Relaxed surfaces of B7N7C2H4 (Pm)

Miller indices refer to the conventional cell with roughly a = 4.3 Å, b = 2.5 Å, c = 31.2 Å, beta = 92.7°. A slab's termination, or an adsorbate's site, needn't be the most stable one. Unless it was free, the lattice is the bulk crystal's, which may come from another functional.

A (001) slab (14 B, 4 C, 8 H and 14 N atoms), relaxed in r2SCAN+rVV10 with the first 25 atoms held:
40
Lattice="2.5057 0 0 0 4.3264 0 0 0 41.9627" pbc="T T F"
B 1.253 0.176 13.113
N 0 0.896 13.113
B 0 2.339 13.113
N 1.253 3.059 13.113
B 0 0.891 16.367
N 1.253 1.611 16.367
B 1.253 3.054 16.367
N 0 3.774 16.367
B 1.253 0.177 19.621
N 0 0.897 19.621
B 0 2.34 19.621
N 1.253 3.06 19.621
B 0 0.891 22.876
N 1.253 1.612 22.876
B 1.253 3.055 22.876
N 0 3.775 22.877
B 1.253 0.177 26.138
N 0 0.897 26.133
B 0 2.34 26.138
N 1.253 3.06 26.143
H 1.253 1.728 28.704
H 1.253 0.055 29.237
C 1.253 1.093 29.6
C 0 1.355 30.398
H 0 2.395 30.752
B 1.253 0.179 6.583
N 0 0.899 6.582
B 0 2.342 6.583
N 1.253 3.062 6.582
B 0 0.898 9.855
N 1.253 1.618 9.855
B 1.253 3.061 9.855
N 0 3.781 9.855
H 0 0.732 31.303
H 1.253 3.541 32.756
H 1.253 1.92 33.42
C 1.253 2.982 33.701
C 0 3.303 34.478
H 0 0.04 34.754
H 0 2.745 35.423
